Relaxed structures from a DFT study of these cases:
- (cyclopentadienyl)tris(dimethylamido)hafnium adsorbed on a full inhibitor layer of CF3COOH (bound by CF3COOH → C2OF3* + O* + ½ H2; 3.4 per nm²) on bare W(110)
- the reaction HfCp(NMe2)3 → C11H22HfN3* + H* (by C-H scission; HfCp(NMe2)3 = (cyclopentadienyl)tris(dimethylamido)hafnium) at a full inhibitor layer of CF3COOH (bound by CF3COOH → C2OF3* + O* + ½ H2; 3.4 per nm²) on bare W(110)
- (cyclopentadienyl)tris(dimethylamido)hafnium adsorbed on a full inhibitor layer of CF3COOH (bound by CF3COOH → C2OF3* + O* + ½ H2; 3.4 per nm²), less one molecule per cell, on bare W(110)
- the reaction HfCp(NMe2)3 → C11H22HfN3* + H* (by C-H scission; HfCp(NMe2)3 = (cyclopentadienyl)tris(dimethylamido)hafnium) at a full inhibitor layer of CF3COOH (bound by CF3COOH → C2OF3* + O* + ½ H2; 3.4 per nm²), less one molecule per cell, on bare W(110)

They can include metastable forms and reference structures, such as a clean host or a free molecule. Learned potentials proposed many of the starting structures, and made any amorphous part.

A slab (C10F15O10W84), relaxed in r2SCAN+rVV10 with the first 42 atoms held:
119
Lattice="12.9382 0 0 -5.9863 11.47 0 0 0 25" pbc="T T F"
W 3.862 0.273 6
W 11.586 0.819 6
W 6.373 1.365 6
W 1.159 1.912 6
W 8.883 2.458 6
W 3.669 3.004 6
W -1.545 3.55 6
W 6.179 4.096 6
W 0.965 4.643 6
W 8.69 5.189 6
W 3.476 5.735 6
W -1.738 6.281 6
W 5.986 6.827 6
W 0.772 7.374 6
W 8.497 7.92 6
W 3.283 8.466 6
W -1.931 9.012 6
W 5.793 9.558 6
W 0.579 10.104 6
W -4.635 10.651 6
W 3.09 11.197 6
W 0 0 8.235
W 7.724 0.546 8.235
W 2.51 1.092 8.235
W 10.235 1.639 8.235
W 5.021 2.185 8.235
W -0.193 2.731 8.235
W 7.531 3.277 8.235
W 2.317 3.823 8.235
W 10.042 4.37 8.235
W 4.828 4.916 8.235
W -0.386 5.462 8.235
W 7.338 6.008 8.235
W 2.124 6.554 8.235
W -3.09 7.101 8.235
W 4.635 7.647 8.235
W -0.579 8.193 8.235
W 7.145 8.739 8.235
W 1.931 9.285 8.235
W -3.283 9.832 8.235
W 4.441 10.378 8.235
W -0.772 10.924 8.235
W 3.691 2.991 10.419
W -1.737 6.277 10.445
W 8.52 7.927 10.445
W -1.911 9.018 10.431
W 3.868 0.276 10.469
W 11.586 0.811 10.452
W 6.38 1.383 10.509
W 1.162 1.898 10.5
W 8.895 2.457 10.477
W -1.534 3.549 10.484
W 6.152 4.119 10.493
W 0.958 4.633 10.473
W 8.668 5.184 10.499
W 3.462 5.73 10.474
W 5.977 6.84 10.474
W 0.775 7.371 10.468
W 3.297 8.478 10.496
W 5.807 9.579 10.531
W 0.594 10.132 10.498
W -4.632 10.631 10.51
W 3.074 11.211 10.492
W 2.552 1.05 12.62
W 2.426 3.754 12.634
W 2.058 6.468 12.635
W -3.05 7.126 12.566
W -0.619 8.135 12.6
W 10.291 1.781 12.701
W 5.026 2.161 12.727
W -0.226 2.711 12.672
W 7.535 3.269 12.692
W 10.021 4.385 12.685
W 4.834 4.876 12.675
W -0.373 5.498 12.685
W 7.35 6.14 12.718
W 4.573 7.697 12.687
W 7.151 8.654 12.725
W 1.885 9.234 12.723
W -3.233 9.829 12.676
W 4.371 10.486 12.712
W -0.744 10.886 12.679
W 12.847 0.132 12.765
W 7.822 0.608 12.792
O 9.048 5.824 13.83
O 2.888 7.83 13.845
O 6.04 0.778 13.892
O 0.189 9.475 13.858
O 2.721 10.617 13.923
C -4.474 11.147 14.139
C 9.015 2.99 14.241
C 6.038 3.596 14.214
O 0.024 4.202 14.201
C 1.363 4.773 14.163
O 6.249 5.015 14.172
C 5.63 9.14 14.167
O -4.571 9.693 14.179
O 9.04 1.569 14.307
O 5.714 10.574 14.256
C 1.808 0.134 15.546
F 2.098 1.453 15.546
F 10.535 4.292 15.543
F 5.15 7.272 15.496
C 5.723 3.153 15.644
C 9.38 3.569 15.615
C 1.7 5.171 15.584
C 5.37 8.611 15.558
F 4.576 2.432 15.675
F 2.973 5.589 15.68
F 0.907 6.162 16.037
F 6.682 2.363 16.143
F 8.439 4.403 16.071
F 4.311 9.177 16.137
F -3.125 10.956 16.071
F 1.548 4.133 16.416
F 6.425 8.8 16.36
F -5.215 11.418 16.368
F 9.575 2.618 16.52
F 5.562 4.191 16.459

A slab (C19F12H23HfN3O8W84), relaxed in r2SCAN+rVV10 with the first 42 atoms held:
150
Lattice="12.9382 0 0 -5.9863 11.47 0 0 0 27.5" pbc="T T F"
W 3.862 0.273 6
W 11.586 0.819 6
W 6.373 1.365 6
W 1.159 1.912 6
W 8.883 2.458 6
W 3.669 3.004 6
W -1.545 3.55 6
W 6.179 4.096 6
W 0.965 4.643 6
W 8.69 5.189 6
W 3.476 5.735 6
W -1.738 6.281 6
W 5.986 6.827 6
W 0.772 7.374 6
W 8.497 7.92 6
W 3.283 8.466 6
W -1.931 9.012 6
W 5.793 9.558 6
W 0.579 10.104 6
W -4.635 10.651 6
W 3.09 11.197 6
W 0 0 8.235
W 7.724 0.546 8.235
W 2.51 1.092 8.235
W 10.235 1.639 8.235
W 5.021 2.185 8.235
W -0.193 2.731 8.235
W 7.531 3.277 8.235
W 2.317 3.823 8.235
W 10.042 4.37 8.235
W 4.828 4.916 8.235
W -0.386 5.462 8.235
W 7.338 6.008 8.235
W 2.124 6.554 8.235
W -3.09 7.101 8.235
W 4.635 7.647 8.235
W -0.579 8.193 8.235
W 7.145 8.739 8.235
W 1.931 9.285 8.235
W -3.283 9.832 8.235
W 4.441 10.378 8.235
W -0.772 10.924 8.235
W 11.605 0.81 10.395
W -1.79 6.281 10.428
W -1.913 9.02 10.449
W 3.873 0.277 10.467
W 6.392 1.387 10.49
W 1.175 1.914 10.502
W 8.901 2.457 10.467
W 3.693 3.01 10.468
W -1.546 3.548 10.475
W 6.175 4.128 10.495
W 0.962 4.631 10.464
W 8.663 5.171 10.52
W 3.462 5.743 10.474
W 5.97 6.836 10.485
W 0.757 7.369 10.471
W 8.477 7.931 10.491
W 3.286 8.466 10.499
W 5.796 9.57 10.503
W 0.595 10.126 10.474
W -4.61 10.646 10.482
W 3.104 11.196 10.501
W 2.574 1.015 12.645
W 10.385 1.679 12.614
W 5.007 2.155 12.622
W -0.452 5.514 12.623
W 2.086 6.439 12.63
W -3.085 7.103 12.604
W -0.635 8.129 12.602
W -0.038 0.114 12.672
W 7.774 0.58 12.73
W -0.169 2.718 12.675
W 2.376 3.82 12.695
W 9.97 4.351 12.75
W 4.836 4.887 12.679
W 4.591 7.677 12.71
W 7.109 8.733 12.654
W 1.913 9.226 12.695
W -3.227 9.823 12.679
W 4.484 10.48 12.717
W -0.7 10.915 12.66
W 7.514 3.209 12.781
W 7.312 6.122 12.769
O 2.839 7.822 13.85
O 0.177 9.502 13.841
O 9.035 5.798 13.891
O 2.733 10.682 13.865
C -4.592 11.045 14.143
C 9.393 2.641 14.216
O 1.034 3.601 14.228
C 6.153 3.902 14.24
C 0.908 5.05 14.175
O -4.58 9.605 14.203
O 8.137 1.926 14.3
O 6.102 5.296 14.345
F 2.53 1.355 15.152
F 5.281 1.957 15.218
H 3.659 9.474 15.234
C 1.875 0.167 15.437
H 4.474 6.903 15.428
C 5.59 3.272 15.487
C 4.654 9.148 15.473
C 9.852 2.94 15.615
F 11.025 3.604 15.614
C 1.112 5.584 15.571
C 5.08 7.784 15.595
F 0.731 6.874 15.659
F 4.452 3.853 15.901
F 2.403 5.532 15.986
C 5.67 9.974 16.019
F -3.239 10.864 16.092
H 5.625 11.051 16.085
C 6.355 7.794 16.212
F 0.914 0.505 16.31
F 10.045 1.796 16.318
F 8.983 3.681 16.321
H 6.954 6.924 16.437
F 6.42 3.266 16.528
F 0.399 4.893 16.474
C 6.71 9.135 16.474
H 1.796 10.53 16.473
H 2.012 8.781 16.674
H 7.63 9.455 16.939
C 1.9 9.725 17.217
H 0.953 9.66 17.771
Hf 4.627 8.743 17.995
H 4.264 4.956 18.088
N 3.017 9.957 18.116
H 8.705 0.575 18.258
H 5.726 5.936 18.277
H 2.082 5.922 18.564
H 6.184 11.21 18.559
C 4.724 5.758 18.677
N 3.921 6.965 18.651
C 2.829 11.16 18.9
H 1.975 7.608 19.115
C 2.582 6.704 19.151
H -5.373 10.549 19.449
N 5.805 9.368 19.518
C 6.47 10.655 19.457
H 1.923 11.087 19.518
H 3.678 11.32 19.565
H 4.845 5.386 19.705
H 2.615 6.358 20.194
H 6.208 11.279 20.322
C 6.148 8.65 20.728
H 5.629 7.692 20.763
H 7.23 8.462 20.792
H 5.866 9.224 21.622

A slab (C19F12H23HfN3O8W84), relaxed in r2SCAN+rVV10 with the first 42 atoms held:
150
Lattice="12.9382 0 0 -5.9863 11.47 0 0 0 27.5" pbc="T T F"
W 3.862 0.273 6
W 11.586 0.819 6
W 6.373 1.365 6
W 1.159 1.912 6
W 8.883 2.458 6
W 3.669 3.004 6
W -1.545 3.55 6
W 6.179 4.096 6
W 0.965 4.643 6
W 8.69 5.189 6
W 3.476 5.735 6
W -1.738 6.281 6
W 5.986 6.827 6
W 0.772 7.374 6
W 8.497 7.92 6
W 3.283 8.466 6
W -1.931 9.012 6
W 5.793 9.558 6
W 0.579 10.104 6
W -4.635 10.651 6
W 3.09 11.197 6
W 0 0 8.235
W 7.724 0.546 8.235
W 2.51 1.092 8.235
W 10.235 1.639 8.235
W 5.021 2.185 8.235
W -0.193 2.731 8.235
W 7.531 3.277 8.235
W 2.317 3.823 8.235
W 10.042 4.37 8.235
W 4.828 4.916 8.235
W -0.386 5.462 8.235
W 7.338 6.008 8.235
W 2.124 6.554 8.235
W -3.09 7.101 8.235
W 4.635 7.647 8.235
W -0.579 8.193 8.235
W 7.145 8.739 8.235
W 1.931 9.285 8.235
W -3.283 9.832 8.235
W 4.441 10.378 8.235
W -0.772 10.924 8.235
W 11.605 0.812 10.383
W -1.78 6.282 10.422
W -1.913 9.026 10.446
W 3.868 0.282 10.467
W 6.385 1.383 10.496
W 1.173 1.916 10.492
W 8.879 2.462 10.497
W 3.69 3.012 10.468
W -1.545 3.547 10.47
W 6.179 4.122 10.485
W 0.963 4.636 10.466
W 8.662 5.17 10.519
W 3.453 5.765 10.453
W 5.979 6.835 10.486
W 0.761 7.377 10.473
W 8.48 7.93 10.491
W 3.287 8.472 10.502
W 5.797 9.555 10.518
W 0.592 10.133 10.477
W -4.616 10.636 10.492
W 3.103 11.199 10.502
W -0.049 0.12 12.647
W 2.57 1.016 12.637
W 10.377 1.681 12.627
W 5.021 2.159 12.631
W 4.788 4.918 12.634
W -0.443 5.524 12.617
W 2.102 6.452 12.649
W -3.055 7.117 12.581
W -0.623 8.146 12.602
W -0.175 2.72 12.672
W 2.356 3.809 12.69
W 10.032 4.329 12.722
W 7.092 8.724 12.722
W 1.926 9.235 12.7
W -3.223 9.833 12.684
W 4.464 10.498 12.678
W -0.698 10.924 12.664
W 7.772 0.589 12.758
W 7.483 3.243 12.79
W 7.38 6.034 12.775
W 4.647 7.591 12.776
O 2.879 7.862 13.848
O 0.179 9.509 13.846
O 9.136 5.781 13.853
O 2.776 10.668 13.878
C -4.6 11.092 14.131
O 1.009 3.614 14.218
C 5.803 3.955 14.214
C 0.901 5.069 14.174
O -4.538 9.646 14.221
O 8.07 1.975 14.335
C 9.396 2.503 14.26
O 7.054 4.602 14.341
H 6.884 8.254 14.934
C 5.795 8.338 15.057
F 2.259 1.438 15.332
F 4.881 2.054 15.278
H 5.501 10.55 15.424
C 1.712 0.197 15.477
C 5.435 3.289 15.52
H 5.345 6.18 15.526
C 0.991 5.545 15.596
C 5.059 7.216 15.605
C 5.152 9.535 15.569
C 9.863 2.806 15.657
F 11.157 3.162 15.683
F 0.92 6.887 15.682
H 8.728 6.711 16.106
F 4.499 3.978 16.202
F 2.14 5.164 16.206
F -3.396 10.931 16.175
F 0.626 0.353 16.26
F 6.457 3.102 16.348
F 9.172 3.785 16.273
F -0.007 5.051 16.349
C 3.962 7.723 16.312
C 4.009 9.144 16.266
F 9.738 1.704 16.437
H 8.476 8.44 16.45
H 3.264 9.811 16.675
H 3.184 7.139 16.771
C 8.618 7.455 16.908
H -3.364 7.5 17.449
H 7.783 5.028 17.794
N 7.526 7.128 17.809
Hf 5.91 8.324 17.833
H 12.012 0.618 18.161
H 4.611 5.741 18.309
H 4.652 10.987 18.327
C 7.748 5.869 18.495
N 6.537 10.077 18.605
H -4.64 11.247 18.655
C 5.648 11.219 18.715
H 8.704 5.886 19.036
H -4.418 9.524 19.017
C -5.088 10.375 19.147
H 6.957 5.685 19.222
H 3.164 6.221 19.209
C 4.264 6.233 19.223
N 4.784 7.585 19.331
H 11.511 0.052 19.765
H 4.591 5.614 20.07
H -5.151 10.598 20.221
C 4.363 8.223 20.56
H 3.267 8.288 20.622
H 4.774 9.23 20.626
H 4.704 7.655 21.437

A slab (C8F12O8W84), relaxed in r2SCAN+rVV10 with the first 42 atoms held:
112
Lattice="12.9382 0 0 -5.9863 11.47 0 0 0 25" pbc="T T F"
W 3.862 0.273 6
W 11.586 0.819 6
W 6.373 1.365 6
W 1.159 1.912 6
W 8.883 2.458 6
W 3.669 3.004 6
W -1.545 3.55 6
W 6.179 4.096 6
W 0.965 4.643 6
W 8.69 5.189 6
W 3.476 5.735 6
W -1.738 6.281 6
W 5.986 6.827 6
W 0.772 7.374 6
W 8.497 7.92 6
W 3.283 8.466 6
W -1.931 9.012 6
W 5.793 9.558 6
W 0.579 10.104 6
W -4.635 10.651 6
W 3.09 11.197 6
W 0 0 8.235
W 7.724 0.546 8.235
W 2.51 1.092 8.235
W 10.235 1.639 8.235
W 5.021 2.185 8.235
W -0.193 2.731 8.235
W 7.531 3.277 8.235
W 2.317 3.823 8.235
W 10.042 4.37 8.235
W 4.828 4.916 8.235
W -0.386 5.462 8.235
W 7.338 6.008 8.235
W 2.124 6.554 8.235
W -3.09 7.101 8.235
W 4.635 7.647 8.235
W -0.579 8.193 8.235
W 7.145 8.739 8.235
W 1.931 9.285 8.235
W -3.283 9.832 8.235
W 4.441 10.378 8.235
W -0.772 10.924 8.235
W 11.603 0.817 10.387
W 3.447 5.753 10.44
W -1.781 6.285 10.424
W -1.912 9.028 10.447
W 3.871 0.279 10.472
W 6.386 1.381 10.505
W 1.174 1.914 10.498
W 8.878 2.464 10.5
W 3.688 3.008 10.47
W -1.544 3.547 10.476
W 6.18 4.115 10.494
W 0.964 4.638 10.463
W 8.663 5.17 10.521
W 5.978 6.827 10.469
W 0.762 7.379 10.473
W 8.477 7.931 10.495
W 3.289 8.474 10.497
W 5.801 9.563 10.499
W 0.598 10.127 10.487
W -4.611 10.647 10.488
W 3.104 11.202 10.504
W 2.557 1.015 12.648
W 10.372 1.693 12.64
W 5.017 2.151 12.646
W 4.78 4.915 12.627
W -0.435 5.527 12.611
W 2.109 6.465 12.639
W -3.056 7.117 12.58
W -0.618 8.147 12.611
W -0.055 0.114 12.659
W -0.169 2.716 12.674
W 2.351 3.822 12.689
W 10.034 4.345 12.725
W 4.628 7.621 12.685
W 7.084 8.709 12.663
W 1.927 9.219 12.73
W -3.235 9.826 12.689
W 4.467 10.487 12.678
W -0.699 10.915 12.667
W 7.787 0.577 12.769
W 7.497 3.235 12.808
W 7.353 6.054 12.806
O 9.111 5.798 13.852
O 2.967 7.852 13.853
O 0.185 9.519 13.855
O 2.82 10.649 13.887
C -4.63 11.004 14.135
O 1.016 3.632 14.227
C 5.79 3.974 14.206
C 0.908 5.081 14.17
O -4.613 9.569 14.2
C 9.342 2.536 14.251
O 7.044 4.587 14.348
O 8.054 1.953 14.365
F 4.96 1.96 15.119
F 2.326 1.362 15.204
F 10.835 3.92 15.432
C 1.778 0.113 15.454
C 5.362 3.261 15.472
C 9.816 3.032 15.6
C 1.073 5.628 15.572
F 0.767 6.94 15.605
F 4.293 3.807 16.042
F 2.323 5.498 16.05
F -3.267 10.868 16.073
F 0.778 0.305 16.311
F 10.295 2.02 16.34
F 8.876 3.641 16.318
F 6.303 3.128 16.383
F 0.258 4.999 16.43

A slab (C19F12H23HfN3O8W84), relaxed in r2SCAN+rVV10 with the first 42 atoms held:
150
Lattice="12.9382 0 0 -5.9863 11.47 0 0 0 27.5" pbc="T T F"
W 3.862 0.273 6
W 11.586 0.819 6
W 6.373 1.365 6
W 1.159 1.912 6
W 8.883 2.458 6
W 3.669 3.004 6
W -1.545 3.55 6
W 6.179 4.096 6
W 0.965 4.643 6
W 8.69 5.189 6
W 3.476 5.735 6
W -1.738 6.281 6
W 5.986 6.827 6
W 0.772 7.374 6
W 8.497 7.92 6
W 3.283 8.466 6
W -1.931 9.012 6
W 5.793 9.558 6
W 0.579 10.104 6
W -4.635 10.651 6
W 3.09 11.197 6
W 0 0 8.235
W 7.724 0.546 8.235
W 2.51 1.092 8.235
W 10.235 1.639 8.235
W 5.021 2.185 8.235
W -0.193 2.731 8.235
W 7.531 3.277 8.235
W 2.317 3.823 8.235
W 10.042 4.37 8.235
W 4.828 4.916 8.235
W -0.386 5.462 8.235
W 7.338 6.008 8.235
W 2.124 6.554 8.235
W -3.09 7.101 8.235
W 4.635 7.647 8.235
W -0.579 8.193 8.235
W 7.145 8.739 8.235
W 1.931 9.285 8.235
W -3.283 9.832 8.235
W 4.441 10.378 8.235
W -0.772 10.924 8.235
W 11.616 0.841 10.444
W -1.776 6.286 10.425
W -1.912 9.008 10.436
W 3.876 0.274 10.472
W 6.389 1.376 10.489
W 1.178 1.916 10.504
W 8.912 2.464 10.486
W 3.688 3.002 10.464
W -1.539 3.558 10.49
W 6.168 4.111 10.497
W 0.963 4.633 10.477
W 8.664 5.18 10.509
W 3.456 5.727 10.466
W 5.973 6.828 10.469
W 0.764 7.358 10.467
W 8.487 7.93 10.474
W 3.283 8.464 10.487
W 5.808 9.571 10.496
W 0.592 10.125 10.485
W -4.628 10.648 10.489
W 3.102 11.213 10.498
W 2.558 1.041 12.628
W -0.439 5.523 12.639
W 2.111 6.444 12.649
W -3.099 7.149 12.607
W -0.63 8.137 12.611
W -3.232 9.8 12.638
W 4.436 10.524 12.612
W -0.003 0.106 12.725
W 7.828 0.593 12.738
W 10.362 1.746 12.714
W 5.008 2.169 12.653
W -0.161 2.717 12.689
W 7.515 3.215 12.739
W 2.369 3.804 12.718
W 10.027 4.392 12.727
W 4.816 4.882 12.673
W 7.315 6.122 12.731
W 4.586 7.646 12.654
W 7.072 8.727 12.691
W 1.9 9.186 12.706
W -0.683 10.94 12.674
H 5.341 9.009 13.706
O 2.773 10.593 13.837
O 9.013 5.819 13.858
O 2.929 7.825 13.876
O 0.182 9.505 13.854
C 6.025 3.587 14.223
O 6.147 5.042 14.236
C 0.943 5.111 14.199
O 7.376 10.246 14.221
C -4.247 10.877 14.177
O 9.053 1.508 14.259
C 9.064 2.955 14.276
O 1.03 3.653 14.251
H 5.14 6.449 15.385
H 4.526 10.451 15.473
C 5.671 3.198 15.634
C 1.09 5.605 15.61
C -3.995 11.356 15.576
F 3.135 0.582 15.683
C 9.436 3.278 15.717
F 0.885 6.934 15.705
F 5.796 1.877 15.83
F 0.996 0.674 16.046
F 10.749 3.028 15.962
F 4.402 3.536 15.966
F 9.208 4.542 16.078
F 2.324 5.369 16.139
H 7.255 6.425 16.08
C 4.887 7.21 16.121
H 3.856 7.547 16.19
H 2.138 10.216 16.283
F 0.214 5.008 16.44
H 7.752 8.104 16.444
H 10.751 0.431 16.474
F 6.452 3.826 16.542
F -3.909 10.319 16.453
C 4.781 10.806 16.479
F 8.756 2.493 16.583
H 5.827 10.504 16.663
C 7.157 7.252 16.783
N 5.766 7.682 16.918
H 8.362 0.228 17.209
C 2.49 10.611 17.243
N 3.872 10.243 17.476
H 7.537 6.943 17.759
H 1.856 10.216 18.036
H 12.188 0.557 18.457
Hf 5.052 9.055 18.531
H 0.982 0.238 18.605
H 2.062 7.88 18.572
H 3.98 6.024 18.72
C 0.003 0.044 19.055
N 6.687 10.087 19.125
C 2.904 7.895 19.247
C 3.92 6.922 19.317
H -4.242 9.513 19.408
C 7.717 9.413 19.895
H 7.51 8.343 19.989
H 0 0.488 20.06
C 3.209 8.914 20.185
C 4.852 7.326 20.307
H 2.631 9.808 20.363
H 5.736 6.78 20.603
C 4.408 8.555 20.853
H 7.804 9.827 20.91
H 4.901 9.124 21.626

A slab (C19F12H23HfN3O8W84), relaxed in r2SCAN+rVV10 with the first 42 atoms held:
150
Lattice="12.9382 0 0 -5.9863 11.47 0 0 0 27.5" pbc="T T F"
W 3.862 0.273 6
W 11.586 0.819 6
W 6.373 1.365 6
W 1.159 1.912 6
W 8.883 2.458 6
W 3.669 3.004 6
W -1.545 3.55 6
W 6.179 4.096 6
W 0.965 4.643 6
W 8.69 5.189 6
W 3.476 5.735 6
W -1.738 6.281 6
W 5.986 6.827 6
W 0.772 7.374 6
W 8.497 7.92 6
W 3.283 8.466 6
W -1.931 9.012 6
W 5.793 9.558 6
W 0.579 10.104 6
W -4.635 10.651 6
W 3.09 11.197 6
W 0 0 8.235
W 7.724 0.546 8.235
W 2.51 1.092 8.235
W 10.235 1.639 8.235
W 5.021 2.185 8.235
W -0.193 2.731 8.235
W 7.531 3.277 8.235
W 2.317 3.823 8.235
W 10.042 4.37 8.235
W 4.828 4.916 8.235
W -0.386 5.462 8.235
W 7.338 6.008 8.235
W 2.124 6.554 8.235
W -3.09 7.101 8.235
W 4.635 7.647 8.235
W -0.579 8.193 8.235
W 7.145 8.739 8.235
W 1.931 9.285 8.235
W -3.283 9.832 8.235
W 4.441 10.378 8.235
W -0.772 10.924 8.235
W 11.617 0.84 10.444
W -1.778 6.286 10.422
W -1.911 9.006 10.433
W 3.879 0.273 10.472
W 6.389 1.377 10.488
W 1.179 1.916 10.503
W 8.913 2.463 10.484
W 3.689 3.005 10.466
W -1.54 3.557 10.488
W 6.168 4.113 10.496
W 0.963 4.633 10.477
W 8.661 5.178 10.512
W 3.454 5.73 10.467
W 5.973 6.829 10.472
W 0.764 7.358 10.468
W 8.486 7.929 10.475
W 3.284 8.464 10.487
W 5.809 9.572 10.496
W 0.592 10.124 10.483
W -4.628 10.648 10.487
W 3.103 11.214 10.498
W 2.562 1.041 12.626
W -0.443 5.522 12.633
W -3.099 7.145 12.608
W -0.631 8.134 12.611
W -3.228 9.795 12.627
W 4.44 10.527 12.616
W 0.001 0.104 12.726
W 7.823 0.596 12.736
W 10.363 1.746 12.714
W 5.01 2.165 12.651
W -0.161 2.713 12.686
W 7.503 3.221 12.741
W 2.371 3.806 12.722
W 10.022 4.391 12.729
W 4.815 4.882 12.673
W 7.308 6.13 12.744
W 2.107 6.441 12.656
W 4.583 7.655 12.655
W 7.073 8.732 12.693
W 1.905 9.192 12.699
W -0.677 10.936 12.673
H 5.341 9.014 13.723
O 2.786 10.599 13.831
O 9.012 5.819 13.862
O 2.926 7.825 13.878
O 0.186 9.496 13.856
O 1.017 3.63 14.245
C 6.038 3.654 14.233
C 0.923 5.089 14.197
O 7.395 10.261 14.225
C -4.216 10.877 14.167
O 9.047 1.509 14.251
C 9.049 2.956 14.271
O 6.122 5.103 14.264
H 4.802 6.352 15.5
C 5.638 3.239 15.626
C 0.989 5.54 15.625
C -3.916 11.316 15.567
F 3.253 0.475 15.667
C 9.366 3.279 15.723
F 0.951 6.888 15.74
F 5.755 1.913 15.802
F 4.358 3.571 15.926
H 2.087 9.279 15.903
F 10.674 3.062 16.009
F 1.133 0.682 16.072
F 9.092 4.534 16.082
H 6.889 6.815 16.103
C 4.416 7.064 16.229
F -0.038 5.058 16.349
F 2.116 5.13 16.263
H 3.342 7.169 16.34
H 3.648 9.985 16.302
H 7.025 8.58 16.373
F -3.871 10.258 16.42
H 2.191 10.948 16.514
F 8.672 2.47 16.557
F 6.389 3.849 16.568
C 2.592 9.933 16.62
C 6.642 7.639 16.776
H 11.701 0.791 16.941
N 5.196 7.76 16.96
H 10.019 0.497 17.4
H 7.115 7.469 17.745
H 0.522 8.659 17.706
C 11.039 0.533 17.775
N 2.464 9.419 17.98
H -5.435 11.183 18.221
C 1.079 9.318 18.382
H 0.594 10.302 18.352
N 5.448 10.736 18.379
H 11.097 1.35 18.506
Hf 4.332 9.065 18.559
C 6.774 10.862 18.97
H 4.82 6.017 19.387
H 1 8.926 19.395
H 7.121 9.912 19.382
H 12.762 0.137 19.778
H 2.364 6.944 19.908
C 4.585 6.94 19.896
C 3.291 7.423 20.183
H 6.6 7.789 20.335
C 5.525 7.881 20.389
C 3.426 8.671 20.838
C 4.81 8.951 20.975
H 2.619 9.305 21.173
H 5.239 9.829 21.433
